Relaxed structures: F-43m ZnS(110) on P-4m2 InGaP2(001) [zincblende (100)]

3 cells of ZnS(110) on 4 of InGaP2(001), with [001] along [110]; the film is strained by +4.9% and −1.1% in the plane and −1.8% along its normal. The learned potential PET-MAD placed the film on the substrate, for up to three pairs of terminations. DFT then relaxed up to 6 Å on each side of the interface, with the rest of the substrate held and the rest of the film rigid, and the same atoms of each slab alone.

The strained slab of F-43m ZnS(110) alone (30 S and 30 Zn atoms), relaxed in r2SCAN+rVV10:
60
Lattice="3.9847 3.9847 0 -7.9693 7.9693 0 0 0 30.24" pbc="T T F"
S 2.083 4.545 6.642
S -0.574 7.201 6.641
S -3.229 9.858 6.642
Zn -0.016 5.103 7.208
Zn -2.672 7.76 7.208
Zn -5.328 10.416 7.208
Zn -0.951 1.513 8.517
Zn -3.608 4.168 8.517
Zn -6.264 6.825 8.517
S -1.287 3.833 8.61
S -3.942 6.489 8.611
S -6.6 9.145 8.61
S 2.045 4.509 10.447
S -0.612 7.166 10.447
S -3.269 9.823 10.447
Zn -0.28 4.841 10.488
Zn -2.937 7.498 10.488
Zn -5.593 10.153 10.488
Zn -0.954 1.514 12.324
S -1.292 3.833 12.324
Zn -3.611 4.17 12.324
S -3.948 6.489 12.324
Zn -6.267 6.827 12.324
S -6.605 9.146 12.324
S 2.029 4.497 14.188
Zn -0.29 4.834 14.188
S -0.628 7.153 14.188
Zn -2.946 7.491 14.188
S -3.284 9.81 14.188
Zn -5.603 10.147 14.188
Zn -0.954 1.514 16.052
S -1.292 3.833 16.052
Zn -3.611 4.17 16.052
S -3.948 6.489 16.052
Zn -6.267 6.827 16.052
S -6.605 9.146 16.052
S 2.029 4.497 17.916
Zn -0.29 4.834 17.916
S -0.628 7.153 17.916
Zn -2.946 7.491 17.916
S -3.284 9.81 17.916
Zn -5.603 10.147 17.916
Zn -0.945 1.52 19.749
Zn -3.601 4.176 19.749
Zn -6.258 6.833 19.749
S -1.276 3.845 19.794
S -3.933 6.502 19.794
S -6.589 9.158 19.794
S 2.034 4.497 21.63
S -0.623 7.153 21.63
S -3.279 9.81 21.63
Zn -0.287 4.833 21.721
Zn -2.944 7.489 21.721
Zn -5.6 10.146 21.721
Zn -0.68 1.783 23.033
Zn -3.336 4.439 23.033
Zn -5.993 7.096 23.033
S -1.238 3.88 23.599
S -3.894 6.537 23.599
S -6.551 9.193 23.599

The interface (16 Ga, 16 In, 32 P, 30 S and 30 Zn atoms), relaxed in r2SCAN+rVV10:
124
Lattice="3.9847 3.9847 0 -7.9693 7.9693 0 0 0 53.76" pbc="T T F"
In -0.005 0.008 6.976
In -3.99 3.993 6.976
P -0.003 2.363 7.312
P -0.003 5.621 7.313
P -3.988 6.348 7.312
P -3.988 9.605 7.313
Ga 1.988 1.993 8.704
Ga -1.997 5.978 8.704
Ga 1.987 5.978 8.704
Ga -1.998 9.963 8.704
P -2.006 3.985 10.036
P 2.007 3.985 10.037
P -5.991 7.969 10.036
P -1.978 7.97 10.037
In 0 0 11.583
In -3.985 3.985 11.583
In 0 3.985 11.583
In -3.985 7.969 11.583
P 0 1.992 13.131
P -3.985 5.977 13.131
P 0 5.977 13.131
P -3.985 9.962 13.131
Ga -1.992 1.992 14.438
Ga 1.992 1.992 14.438
Ga -5.977 5.977 14.438
Ga -1.992 5.977 14.438
P -1.992 3.985 15.744
P 1.992 3.985 15.744
P -5.977 7.969 15.744
P -1.992 7.969 15.744
In 0 0 17.292
In -3.985 3.985 17.292
In 0 3.985 17.292
In -3.985 7.969 17.292
P 0 1.992 18.841
P -3.985 5.977 18.841
P 0 5.977 18.841
P -3.985 9.962 18.841
Ga -1.992 1.992 20.147
Ga 1.992 1.992 20.147
Ga -5.977 5.977 20.147
Ga -1.992 5.977 20.147
P -1.992 3.985 21.453
P 1.992 3.985 21.453
P -5.977 7.969 21.453
P -1.992 7.969 21.453
In 0 0 23.002
In -3.985 3.985 23.002
In 0 3.985 23.002
In -3.985 7.969 23.002
P -3.968 5.995 24.499
P 0.047 5.962 24.527
P 0.014 2.008 24.598
P -3.985 9.951 24.57
Ga -5.934 5.978 25.82
Ga -1.959 6.075 25.751
Ga 1.989 5.914 25.906
Ga -5.948 9.887 25.934
P -2.217 4.075 26.919
P -6.292 7.887 27.127
P -1.746 7.96 27.265
P 2.173 4.041 27.502
In -4.059 7.716 28.088
In -0.169 3.849 28.24
Zn -3.7 4.084 28.732
Zn 2.82 4.793 29.83
S -4.221 6.016 29.966
S -1.666 3.135 30.093
S -6.851 8.725 30.073
Zn -6.391 6.584 30.476
S -0.839 6.601 31.631
S 1.73 3.962 31.765
S -3.602 9.214 31.826
Zn -0.61 4.317 31.869
Zn -3.064 6.893 31.873
Zn -5.95 9.66 31.934
Zn 2.729 4.951 33.647
Zn 0.053 7.528 33.571
S -1.592 3.27 33.698
S -4.219 5.905 33.65
S -6.909 8.558 33.73
Zn -2.542 10.237 33.699
S 1.748 3.93 35.528
Zn -0.571 4.268 35.528
S -0.909 6.587 35.528
Zn -3.227 6.924 35.528
S -3.565 9.243 35.528
Zn -5.884 9.581 35.528
S -1.573 3.266 37.392
Zn 2.75 4.932 37.392
S -4.229 5.923 37.392
Zn 0.093 7.588 37.392
S -6.886 8.579 37.392
Zn -2.563 10.245 37.392
S 1.748 3.93 39.256
Zn -0.571 4.268 39.256
S -0.909 6.587 39.256
Zn -3.227 6.924 39.256
S -3.565 9.243 39.256
Zn -5.884 9.581 39.256
S -1.573 3.266 41.12
Zn 2.75 4.932 41.12
S -4.229 5.923 41.12
Zn 0.093 7.588 41.12
S -6.886 8.579 41.12
Zn -2.563 10.245 41.12
S 1.763 3.943 42.998
Zn -0.562 4.274 42.954
S -0.893 6.599 42.998
Zn -3.218 6.931 42.954
S -3.55 9.256 42.998
Zn -5.874 9.587 42.954
S -1.568 3.266 44.835
S -4.224 5.923 44.835
S -6.88 8.579 44.835
Zn 2.752 4.93 44.925
Zn 0.096 7.587 44.925
Zn -2.561 10.243 44.925
Zn -0.297 4.537 46.237
Zn -2.953 7.193 46.237
Zn -5.609 9.85 46.237
S 1.802 3.978 46.803
S -0.855 6.635 46.803
S -3.511 9.291 46.803
